Relaxed point defects in Cs2Li2SiO4 (P-1)

Each is one defect in a periodic cell, named by the atoms that it adds and removes. Nearby atoms may have rearranged, and its site needn't be the most stable one. Unless it was free, the lattice is the bulk crystal's, which may come from another functional.

One interstitial O atom (Cs4Li4O9Si2), relaxed in r2SCAN with the lattice free:
19
Lattice="1.1419 -5.4089 -0.1128 -7.6856 -0.5261 1.0963 -4.1563 -5.7688 -6.9877" pbc="T T T"
O -5.145 -7.612 -6.688
Li -6.051 -9.281 -6.489
Li -8.649 -8.088 -6.317
O -9.907 -9.545 -6.047
O -9.781 -6.493 -5.636
O -7.434 -9.48 -5.207
Si -8.812 -10.384 -5.098
O -2.773 -4.573 -4.544
Cs -3.011 -7.468 -4.27
Cs -6.855 -6.531 -4.334
Cs -8.174 -4.118 -1.922
Cs -4.024 -4.931 -1.522
O -7.921 -6.973 -1.265
O -6.529 -6.473 -1.036
O -3.411 -1.969 -0.865
Si -2.062 -1.117 -0.676
O -1.081 -4.977 -0.338
Li -6.83 -5.255 0.642
Li -6.896 -2.185 0.717
